Relaxed crystal structures

Sc3Ge2 (P63/mmc), relaxed in r2SCAN:
{"group": "P6_3/mmc", "cell": {"a": 4.217, "c": 14.643}, "sites": [["Sc", "2b", 0, 0, 0.25], ["Sc", "4f", "1/3", "2/3", 0.0732], ["Ge", "4f", "1/3", "2/3", 0.6435]]}

Sc3Ge2 (P63mc), relaxed in r2SCAN:
{"group": "P6_3mc", "cell": {"a": 13.951, "c": 5.942}, "sites": [["Sc", "6c", 0.0797, -0.0797, 0.25], ["Sc", "6c", 0.4198, -0.4198, 0.2516], ["Sc", "6c", 0.2464, -0.2464, 0.7478], ["Sc", "12d", 0.3322, 0.0022, -0.0012], ["Ge", "6c", 0.8711, 0.1289, 0.2503], ["Ge", "6c", 0.2012, 0.7988, 0.2457], ["Ge", "6c", 0.4637, 0.5363, 0.7492], ["Ge", "2b", "1/3", "2/3", -0.0011]]}

Sc3Ge2 (Pnma), relaxed in r2SCAN:
{"group": "Pnma", "cell": {"a": 10.624, "b": 3.92, "c": 10.218}, "sites": [["Sc", "4c", 0.3754, 0.25, 0.4402], ["Sc", "4c", 0.0525, 0.25, 0.3674], ["Sc", "4c", 0.2248, 0.25, 0.7035], ["Ge", "4c", 0.4905, 0.25, 0.6834], ["Ge", "4c", 0.3117, 0.25, 0.0034]]}

Sc3Ge2 (I-42d), relaxed in r2SCAN:
{"group": "I-42d", "cell": {"a": 8.178, "c": 24.959}, "sites": [["Sc", "16e", 0.0649, 0.8121, 0.233], ["Sc", "16e", 0.0736, 0.8172, 0.5646], ["Sc", "16e", 0.0688, 0.8151, 0.8942], ["Ge", "8c", 0, 0, 0.3338], ["Ge", "8d", 0.8807, 0.25, 0.125], ["Ge", "16e", 0.8685, 0.25, 0.4596]]}

Sc3Ge2 (P63/mmc), relaxed in r2SCAN:
{"group": "P6_3/mmc", "cell": {"a": 13.942, "c": 5.909}, "sites": [["Sc", "6h", 0.0896, -0.0896, 0.25], ["Sc", "6h", 0.4134, -0.4134, 0.25], ["Sc", "6h", 0.254, -0.254, 0.75], ["Sc", "12i", 0.337, 0, 0], ["Ge", "6h", 0.8658, 0.1342, 0.25], ["Ge", "6h", 0.2056, 0.7944, 0.25], ["Ge", "6h", 0.4638, 0.5362, 0.75], ["Ge", "2a", 0, 0, 0]]}

Sc3Ge2 (I4/mcm), relaxed in r2SCAN:
{"group": "I4/mcm", "cell": {"a": 10.677, "c": 13.905}, "sites": [["Sc", "32m", 0.0675, 0.2043, 0.1386], ["Sc", "8h", 0.1663, 0.6663, 0], ["Sc", "8g", 0, 0.5, 0.1451], ["Ge", "16l", 0.1724, 0.6724, 0.1926], ["Ge", "8h", 0.6214, 0.1214, 0], ["Ge", "4a", 0, 0, 0.25], ["Ge", "4c", 0, 0, 0]]}

Sc3Ge2 (I4/mcm), relaxed in r2SCAN:
{"group": "I4/mcm", "cell": {"a": 10.705, "c": 24.518}, "sites": [["Sc", "32m", 0.0684, 0.2075, 0.0754], ["Sc", "32m", 0.2154, 0.0807, 0.1957], ["Sc", "8h", 0.1534, 0.6534, 0], ["Sc", "8g", 0, 0.5, 0.1133], ["Sc", "4b", 0, 0.5, 0.25], ["Ge", "16l", 0.1764, 0.6764, 0.1039], ["Ge", "16l", 0.6541, 0.1541, 0.191], ["Ge", "8h", 0.6077, 0.1077, 0], ["Ge", "8f", 0, 0, 0.1391], ["Ge", "4a", 0, 0, 0.25], ["Ge", "4c", 0, 0, 0]]}

Sc3Ge2 (R3m), relaxed in r2SCAN:
{"group": "R3m", "cell": {"a": 13.946, "c": 17.767}, "sites": [["Sc", "9b", 0.0914, -0.0914, 0.0833], ["Sc", "9b", -0.0846, 0.0846, 0.2504], ["Sc", "9b", 0.0809, -0.0809, 0.4172], ["Sc", "9b", -0.0799, 0.0799, 0.5825], ["Sc", "9b", 0.0798, -0.0798, 0.7493], ["Sc", "9b", -0.0849, 0.0849, 0.9159], ["Sc", "18c", 0.3373, 0.0012, -0.0003], ["Sc", "18c", 0.3304, -0.0032, 0.4998], ["Ge", "9b", -0.1333, 0.1333, 0.0831], ["Ge", "9b", 0.1326, -0.1326, 0.2488], ["Ge", "9b", -0.1274, 0.1274, 0.4164], ["Ge", "9b", 0.1293, -0.1293, 0.5839], ["Ge", "9b", -0.1302, 0.1302, 0.7498], ["Ge", "9b", 0.1311, -0.1311, 0.9156], ["Ge", "3a", 0, 0, 0.0051], ["Ge", "3a", 0, 0, 0.1611]]}

Sc3Ge2 (Cmme), relaxed in r2SCAN:
{"group": "Cmme", "cell": {"a": 5.892, "b": 59.217, "c": 8.032}, "sites": [["Sc", "8m", 0, 0.0177, 0.7327], ["Sc", "8m", 0, 0.043, 0.1152], ["Sc", "8m", 0, 0.1063, 0.6212], ["Sc", "8m", 0, 0.1343, 0.2566], ["Sc", "8m", 0, 0.1621, 0.6204], ["Sc", "8m", 0, 0.2221, 0.1198], ["Sc", "4g", 0, 0.25, 0.7575], ["Sc", "8k", 0.25, 0.0588, 0.5], ["Sc", "8j", 0.25, 0.0948, 0], ["Sc", "8j", 0.25, 0.1728, 0], ["Sc", "8k", 0.25, 0.2114, 0.5], ["Ge", "4a", 0.25, 0, 0], ["Ge", "8m", 0, 0.0234, 0.4018], ["Ge", "8m", 0, 0.0633, 0.8079], ["Ge", "8m", 0, 0.0891, 0.2999], ["Ge", "8m", 0, 0.1341, 0.8926], ["Ge", "8m", 0, 0.1798, 0.3037], ["Ge", "8m", 0, 0.2045, 0.8037], ["Ge", "4g", 0, 0.25, 0.3916]]}

Sc3Ge2 (Pmma), relaxed in r2SCAN:
{"group": "Pmma", "cell": {"a": 5.881, "b": 29.971, "c": 7.962}, "sites": [["Sc", "4k", 0.25, 0.0476, 0.7517], ["Sc", "4k", 0.25, 0.0947, 0.1232], ["Sc", "4k", 0.25, 0.2154, 0.6206], ["Sc", "4k", 0.25, 0.2706, 0.2587], ["Sc", "4k", 0.25, 0.326, 0.6202], ["Sc", "4k", 0.25, 0.4447, 0.1206], ["Sc", "2f", 0.25, 0.5, 0.7584], ["Sc", "4h", 0, 0.1165, 0.5], ["Sc", "4g", 0, 0.195, 0], ["Sc", "4g", 0, 0.3473, 0], ["Sc", "4h", 0, 0.4236, 0.5], ["Ge", "2a", 0, 0, 0], ["Ge", "4k", 0.25, 0.0425, 0.3967], ["Ge", "4k", 0.25, 0.1331, 0.8084], ["Ge", "4k", 0.25, 0.1799, 0.3028], ["Ge", "4k", 0.25, 0.2709, 0.8923], ["Ge", "4k", 0.25, 0.3607, 0.3036], ["Ge", "4k", 0.25, 0.41, 0.8036], ["Ge", "2f", 0.25, 0.5, 0.3924]]}

Sc21Ge13Si (Cmme), no spin, relaxed in r2SCAN:
{"group": "Cmme", "cell": {"a": 5.884, "b": 59.163, "c": 8.029}, "sites": [["Sc", "8m", 0, 0.0177, 0.7359], ["Sc", "8m", 0, 0.0423, 0.1149], ["Sc", "8m", 0, 0.1062, 0.6213], ["Sc", "8m", 0, 0.1342, 0.2566], ["Sc", "8m", 0, 0.162, 0.6205], ["Sc", "8m", 0, 0.222, 0.1199], ["Sc", "4g", 0, 0.25, 0.7576], ["Sc", "8k", 0.25, 0.0586, 0.5], ["Sc", "8j", 0.25, 0.0946, 0], ["Sc", "8j", 0.25, 0.1727, 0], ["Sc", "8k", 0.25, 0.2114, 0.5], ["Si", "4a", 0.25, 0, 0], ["Ge", "8m", 0, 0.0231, 0.4034], ["Ge", "8m", 0, 0.0631, 0.8082], ["Ge", "8m", 0, 0.0889, 0.2999], ["Ge", "8m", 0, 0.134, 0.8926], ["Ge", "8m", 0, 0.1797, 0.3037], ["Ge", "8m", 0, 0.2044, 0.8038], ["Ge", "4g", 0, 0.25, 0.3916]]}

Sc15Ge9Si (P63mc), no spin, relaxed in r2SCAN:
{"group": "P6_3mc", "cell": {"a": 13.932, "c": 5.94}, "sites": [["Sc", "6c", 0.0798, -0.0798, 0.2496], ["Sc", "6c", 0.4192, -0.4192, 0.25], ["Sc", "6c", 0.247, -0.247, 0.7495], ["Sc", "12d", 0.3328, 0.003, -0.0012], ["Ge", "6c", 0.8709, 0.1291, 0.2512], ["Ge", "6c", 0.2013, 0.7987, 0.2445], ["Ge", "6c", 0.4637, 0.5363, 0.7497], ["Si", "2b", "1/3", "2/3", -0.0011]]}

Sc3Ge2 (P21/c), relaxed in r2SCAN:
{"group": "P2_1/c", "cell": {"a": 21.381, "b": 7.926, "c": 5.949, "beta": 95.81}, "sites": [["Sc", "2a", 0, 0, 0], ["Sc", "4e", 0.0962, 0.1278, 0.6128], ["Sc", "4e", 0.1265, 0.7459, 0.3639], ["Sc", "4e", 0.2297, 0.2507, 0.4017], ["Sc", "4e", 0.2603, 0.6279, 0.6628], ["Sc", "4e", 0.339, 0.5087, 0.1912], ["Sc", "4e", 0.4163, 0.629, 0.7195], ["Sc", "4e", 0.446, 0.2501, 0.9804], ["Ge", "4e", 0.0213, 0.6598, 0.0921], ["Ge", "4e", 0.1386, 0.0542, 0.1216], ["Ge", "4e", 0.2132, 0.5532, 0.1432], ["Ge", "4e", 0.3383, 0.1439, 0.1913], ["Ge", "4e", 0.4658, 0.5535, 0.2377]]}
